Relaxed point defects in Mo2Nb2MnBeSiAl (Fmmm)

Each is one defect in a periodic cell, named by the atoms that it adds and removes. Nearby atoms may have rearranged, and its site needn't be the most stable one. Unless it was free, the lattice is the bulk crystal's, which may come from another functional.

One Nb vacancy (Al8Be8Mn8Mo16Nb15Si8, net moment 0.1 μB), relaxed in r2SCAN:
63
Lattice="6.9528 -6.9162 0.0004 0.0006 6.9173 -7.1933 6.9559 6.9192 4.7967" pbc="T T T"
Mn 7.001 0.018 -5.972
Be 3.511 3.434 -5.961
Nb 4.403 1.327 -4.794
Al 6.952 2.322 -4.798
Mo 5.465 4.453 -4.791
Mo 8.447 4.467 -4.804
Nb 2.524 5.46 -4.796
Si 4.852 6.914 -4.796
Nb 2.573 8.357 -4.784
Mn 6.992 0.023 -3.623
Be 3.511 3.433 -3.633
Be 10.413 3.477 -3.583
Mn 6.952 6.933 -3.552
Al 6.935 -4.562 -2.376
Mo 5.433 -2.392 -2.385
Si 4.848 0.021 -2.353
Si 9.078 0.002 -2.381
Nb 2.563 1.452 -2.429
Mo 5.474 2.45 -2.399
Mo 8.459 2.455 -2.385
Mo 1.503 4.463 -2.435
Mo 12.397 4.529 -2.411
Al 6.98 4.604 -2.406
Nb 4.392 5.472 -2.419
Si 11.806 6.935 -2.432
Nb 4.385 8.379 -2.391
Nb 9.523 8.373 -2.371
Al 6.944 9.275 -2.417
Mo 8.461 11.39 -2.356
Nb 9.559 5.509 -2.326
Mn 6.974 0.013 -1.151
Be 3.484 3.461 -1.205
Mn 6.939 6.944 -1.237
Be 10.482 3.514 -1.142
Mo 5.46 -4.477 -0.005
Al 6.954 -2.338 -0.031
Nb 4.394 -1.45 0.015
Nb 9.51 -1.442 0.005
Si 2.139 -0.002 -0.037
Nb 4.4 1.448 0.011
Nb 9.53 1.48 0.007
Al 6.957 2.329 0.016
Mo 1.511 2.449 -0.001
Mo 12.474 2.36 0.006
Mo 5.475 4.466 -0.002
Mo 8.404 4.484 0.004
Al 13.716 4.662 0.004
Si 4.828 6.895 -0.003
Si 9.039 6.927 0.001
Mo 8.435 9.445 -0.002
Be 10.481 3.517 1.15
Mn 6.969 -0.007 1.17
Be 3.48 3.461 1.204
Mn 6.934 6.93 1.238
Nb 9.56 5.514 2.333
Nb 11.363 -1.447 2.399
Si 9.073 -0.014 2.431
Nb 11.332 1.459 2.383
Mo 8.463 2.441 2.402
Mo 5.46 2.466 2.415
Al 6.989 4.594 2.433
Mn 6.978 6.944 3.548
Be 10.417 3.473 3.594

One Mo vacancy (Al8Be8Mn8Mo15Nb16Si8, net moment 0.3 μB), relaxed in r2SCAN:
63
Lattice="6.9528 -6.9162 0.0004 0.0006 6.9173 -7.1933 6.9559 6.9192 4.7967" pbc="T T T"
Mn 6.962 -0.006 -5.955
Be 3.469 3.458 -6.001
Nb 4.361 1.434 -4.793
Al 6.943 2.32 -4.788
Mo 5.455 4.46 -4.79
Mo 8.433 4.478 -4.767
Nb 2.577 5.474 -4.795
Si 4.862 6.928 -4.806
Nb 2.564 8.347 -4.802
Mn 6.955 -0.017 -3.635
Be 3.475 3.448 -3.587
Be 10.435 3.453 -3.597
Mn 6.949 6.902 -3.555
Al 6.956 -4.578 -2.378
Mo 5.455 -2.461 -2.397
Si 4.846 0.002 -2.385
Si 9.067 -0.01 -2.397
Nb 2.549 1.413 -2.414
Mo 8.45 2.418 -2.419
Mo 5.464 2.467 -2.362
Mo 1.481 4.478 -2.407
Mo 12.416 4.458 -2.402
Nb 4.397 5.477 -2.404
Si 11.801 6.912 -2.396
Nb 4.402 8.349 -2.418
Nb 9.509 8.341 -2.369
Al 6.96 9.261 -2.395
Mo 8.447 11.407 -2.417
Al 6.963 4.587 -2.349
Nb 9.502 5.468 -2.35
Mn 6.953 0.061 -1.152
Be 3.428 3.445 -1.221
Be 10.438 3.43 -1.217
Mn 6.936 6.973 -1.248
Mo 5.455 -4.464 0.015
Al 6.966 -2.31 0.006
Nb 4.399 -1.432 -0.009
Nb 9.539 -1.449 0.009
Si 2.127 0 -0.025
Nb 9.546 1.388 0.007
Nb 4.441 1.478 -0.001
Mo 1.474 2.423 0.008
Al 7.118 2.529 0
Mo 12.391 2.47 0.007
Mo 5.329 4.439 0
Nb 11.384 5.49 0.002
Si 8.986 6.8 0.007
Si 4.855 6.923 -0.002
Mo 8.458 9.342 0.008
Al 6.976 11.492 -0.015
Mn 6.97 0.073 1.153
Be 10.429 3.439 1.213
Be 3.434 3.454 1.226
Mn 6.927 6.976 1.255
Nb 11.345 -1.438 2.418
Si 9.073 -0.016 2.432
Nb 11.351 1.443 2.414
Mo 8.456 2.415 2.422
Mo 5.47 2.476 2.362
Al 6.971 4.591 2.352
Nb 9.508 5.47 2.362
Be 10.432 3.455 3.609
Mn 6.953 6.908 3.562

One Mn vacancy (Al8Be8Mn7Mo16Nb16Si8, net moment 2.9 μB), relaxed in r2SCAN:
63
Lattice="6.9528 -6.9162 0.0004 0.0006 6.9173 -7.1933 6.9559 6.9192 4.7967" pbc="T T T"
Be 3.477 3.461 -6
Al 6.958 2.284 -4.929
Nb 4.35 1.458 -4.79
Mo 5.47 4.453 -4.801
Mo 8.441 4.457 -4.805
Nb 2.601 5.458 -4.788
Si 4.874 6.917 -4.808
Nb 2.608 8.374 -4.787
Mn 6.957 0.004 -3.779
Be 3.489 3.461 -3.584
Be 10.41 3.467 -3.598
Mn 6.956 6.924 -3.549
Al 6.952 -4.608 -2.355
Mo 5.462 -2.463 -2.439
Si 4.859 -0.001 -2.43
Si 9.058 -0.004 -2.43
Nb 2.571 1.447 -2.378
Mo 5.481 2.447 -2.436
Mo 8.428 2.444 -2.435
Mo 12.356 4.432 -2.408
Mo 1.495 4.453 -2.433
Al 6.952 4.596 -2.383
Nb 4.4 5.49 -2.399
Nb 9.498 5.486 -2.392
Nb 4.394 8.369 -2.395
Nb 9.501 8.364 -2.395
Al 6.954 9.25 -2.372
Mo 8.488 11.368 -2.414
Si 11.791 6.917 -2.264
Mn 6.958 -0.001 -1.203
Be 3.512 3.471 -1.218
Be 10.392 3.451 -1.197
Mn 6.944 6.924 -1.201
Al 6.951 11.556 -0.134
Mo 5.422 -4.445 -0.017
Al 6.956 -2.327 -0.02
Nb 4.407 -1.439 -0.018
Nb 9.517 -1.443 -0.006
Nb 4.41 1.44 -0.019
Nb 9.511 1.431 -0.006
Al 6.957 2.333 -0.023
Mo 1.551 2.487 -0.023
Mo 12.401 2.477 0.018
Mo 5.47 4.48 0.017
Mo 8.43 4.476 0.017
Nb 11.299 5.452 0.014
Si 4.847 6.929 0.021
Si 9.029 6.928 0.026
Mo 8.443 9.395 0.023
Si 2.119 0.004 0.131
Mn 6.965 0.007 1.14
Be 10.408 3.448 1.211
Be 3.497 3.467 1.198
Mn 6.936 6.914 1.309
Nb 11.333 -1.436 2.416
Si 9.053 -0.005 2.395
Nb 11.335 1.443 2.42
Mo 5.463 2.463 2.4
Mo 8.441 2.453 2.399
Al 6.953 4.606 2.44
Nb 9.523 5.483 2.421
Be 10.434 3.462 3.582
Mn 6.957 6.92 3.785

One Be vacancy (Al8Be7Mn8Mo16Nb16Si8, net moment 0.2 μB), relaxed in r2SCAN:
63
Lattice="6.9528 -6.9162 0.0004 0.0006 6.9173 -7.1933 6.9559 6.9192 4.7967" pbc="T T T"
Mn 6.939 0 -5.96
Be 3.486 3.48 -5.997
Nb 4.382 1.444 -4.807
Al 6.931 2.322 -4.795
Mo 8.442 4.442 -4.79
Mo 5.471 4.5 -4.804
Nb 2.563 5.515 -4.801
Si 4.846 6.95 -4.794
Nb 2.583 8.467 -4.838
Mn 6.961 0.004 -3.634
Be 3.478 3.472 -3.617
Mn 6.952 6.917 -3.555
Be 10.426 3.464 -3.489
Al 6.953 -4.578 -2.397
Mo 5.452 -2.435 -2.393
Si 4.848 0.018 -2.383
Si 9.077 0 -2.4
Nb 2.566 1.432 -2.403
Mo 8.443 2.438 -2.384
Mo 5.467 2.454 -2.413
Mo 1.49 4.482 -2.411
Mo 12.412 4.468 -2.379
Al 6.958 4.587 -2.394
Nb 4.397 5.492 -2.4
Nb 9.516 5.488 -2.381
Si 11.789 6.906 -2.418
Nb 4.394 8.353 -2.398
Nb 9.516 8.367 -2.393
Al 6.955 9.256 -2.402
Mo 8.457 11.404 -2.399
Be 3.479 3.461 -1.318
Mn 6.962 -0.007 -1.16
Be 10.417 3.448 -1.174
Mn 6.966 6.929 -1.236
Mo 5.462 -4.49 -0.001
Al 6.921 -2.317 -0.007
Nb 9.539 -1.559 0.047
Nb 4.378 -1.402 -0.001
Si 2.094 0.031 -0.009
Nb 9.528 1.398 0.014
Nb 4.368 1.554 0.039
Al 6.983 2.307 -0.003
Mo 12.416 2.433 0.006
Mo 1.508 2.497 -0.003
Mo 5.451 4.42 0.004
Mo 8.435 4.475 0.012
Nb 11.344 5.474 0.005
Si 4.855 6.886 -0.006
Si 9.062 6.917 0.008
Mo 8.45 9.368 -0.005
Al 6.959 11.505 0.002
Mn 6.959 -0.002 1.164
Be 10.429 3.444 1.198
Mn 6.95 6.912 1.238
Nb 11.326 -1.542 2.355
Si 9.063 -0.028 2.41
Nb 11.347 1.412 2.394
Mo 8.45 2.429 2.397
Mo 5.463 2.483 2.401
Al 6.975 4.599 2.414
Nb 9.525 5.473 2.399
Be 10.442 3.457 3.599
Mn 6.946 6.928 3.555

One Al vacancy (Al7Be8Mn8Mo16Nb16Si8, net moment 0.3 μB), relaxed in r2SCAN:
63
Lattice="6.9528 -6.9162 0.0004 0.0006 6.9173 -7.1933 6.9559 6.9192 4.7967" pbc="T T T"
Mn 6.959 -0.031 -5.951
Be 3.446 3.477 -5.987
Nb 4.396 1.461 -4.812
Al 6.957 2.3 -4.791
Mo 5.46 4.428 -4.809
Mo 8.45 4.424 -4.801
Nb 2.567 5.503 -4.808
Si 4.852 6.907 -4.798
Nb 2.563 8.374 -4.803
Mn 6.958 -0.013 -3.632
Be 3.475 3.474 -3.602
Be 10.44 3.472 -3.601
Mn 6.951 6.934 -3.553
Mo 5.45 -2.489 -2.392
Si 4.854 -0.002 -2.402
Si 9.055 -0.006 -2.396
Nb 2.562 1.457 -2.384
Mo 5.461 2.454 -2.415
Mo 8.453 2.462 -2.404
Mo 1.496 4.43 -2.391
Mo 12.403 4.5 -2.392
Al 6.951 4.603 -2.384
Nb 4.379 5.487 -2.392
Nb 9.53 5.486 -2.398
Si 11.837 7.006 -2.399
Nb 4.39 8.362 -2.401
Nb 9.528 8.37 -2.395
Al 6.96 9.28 -2.39
Mo 8.45 11.428 -2.397
Be 3.507 3.465 -1.2
Be 10.428 3.458 -1.183
Mn 6.946 6.943 -1.234
Mn 6.952 -0.076 -1.15
Mo 5.483 -4.261 0.001
Mo 8.43 -4.284 0.002
Nb 4.485 -1.48 -0.003
Nb 9.398 -1.496 0.002
Si 2.104 0.062 0.003
Nb 4.393 1.429 -0.005
Nb 9.501 1.421 0.005
Al 6.948 2.311 -0.007
Mo 12.408 2.436 0.01
Mo 5.47 4.474 0.001
Mo 8.439 4.471 -0.002
Nb 11.355 5.493 -0.002
Si 4.812 6.898 0.001
Si 9.062 6.915 0.011
Mo 8.451 9.358 0.011
Al 6.96 11.487 -0.013
Mn 6.956 -0.063 1.15
Be 3.511 3.466 1.202
Be 10.417 3.469 1.191
Mn 6.938 6.911 1.232
Nb 11.337 -1.416 2.393
Si 9.053 -0.013 2.397
Nb 11.343 1.463 2.41
Mo 5.463 2.443 2.406
Mo 8.447 2.444 2.396
Al 6.955 4.584 2.398
Nb 9.53 5.501 2.422
Al 6.955 9.223 2.393
Be 10.4 3.475 3.594
Mn 6.969 6.895 3.552

One Si vacancy (Al8Be8Mn8Mo16Nb16Si7, net moment 0.8 μB), relaxed in r2SCAN:
63
Lattice="6.9528 -6.9162 0.0004 0.0006 6.9173 -7.1933 6.9559 6.9192 4.7967" pbc="T T T"
Be 3.472 3.446 -5.981
Mn 7.017 -0.008 -5.947
Nb 4.384 1.44 -4.78
Al 6.95 2.331 -4.797
Mo 5.454 4.476 -4.796
Mo 8.444 4.464 -4.802
Nb 2.578 5.465 -4.795
Si 4.817 6.922 -4.847
Nb 2.573 8.383 -4.796
Mn 6.96 0.004 -3.63
Be 3.474 3.46 -3.593
Be 10.425 3.472 -3.596
Mn 6.931 6.936 -3.562
Al 6.952 -4.588 -2.396
Mo 5.456 -2.447 -2.395
Si 4.825 -0.001 -2.355
Si 9.066 0.006 -2.4
Nb 2.573 1.455 -2.394
Mo 5.46 2.441 -2.401
Mo 8.439 2.455 -2.395
Mo 1.488 4.471 -2.388
Mo 12.4 4.471 -2.394
Al 6.947 4.598 -2.399
Nb 4.387 5.484 -2.409
Nb 9.514 5.481 -2.392
Si 11.826 6.917 -2.396
Nb 4.397 8.376 -2.404
Nb 9.525 8.35 -2.392
Al 6.982 9.285 -2.397
Mo 8.495 11.449 -2.397
Mn 6.962 -0.015 -1.162
Be 3.484 3.474 -1.214
Be 10.424 3.459 -1.194
Mn 6.951 6.939 -1.235
Mo 5.452 -4.482 0.006
Al 6.927 -2.342 0
Nb 4.308 -1.46 -0.003
Nb 9.506 -1.441 -0.001
Nb 4.288 1.446 -0.002
Nb 9.501 1.441 -0.002
Al 6.906 2.312 0.001
Mo 1.538 2.437 0.002
Mo 12.413 2.452 -0.001
Mo 5.457 4.479 0.004
Mo 8.438 4.457 -0.001
Nb 11.341 5.473 0.01
Si 4.848 6.922 0.007
Si 9.061 6.909 -0.001
Mo 8.447 9.359 0.004
Al 6.962 11.5 0.005
Mn 6.961 -0.011 1.16
Be 10.432 3.449 1.195
Be 3.485 3.474 1.211
Mn 6.968 6.913 1.243
Nb 11.341 -1.429 2.401
Si 9.053 -0.002 2.406
Nb 11.34 1.436 2.392
Mo 5.457 2.444 2.405
Mo 8.445 2.45 2.393
Al 6.953 4.586 2.404
Nb 9.535 5.453 2.398
Be 10.427 3.443 3.591
Mn 7.046 6.918 3.567
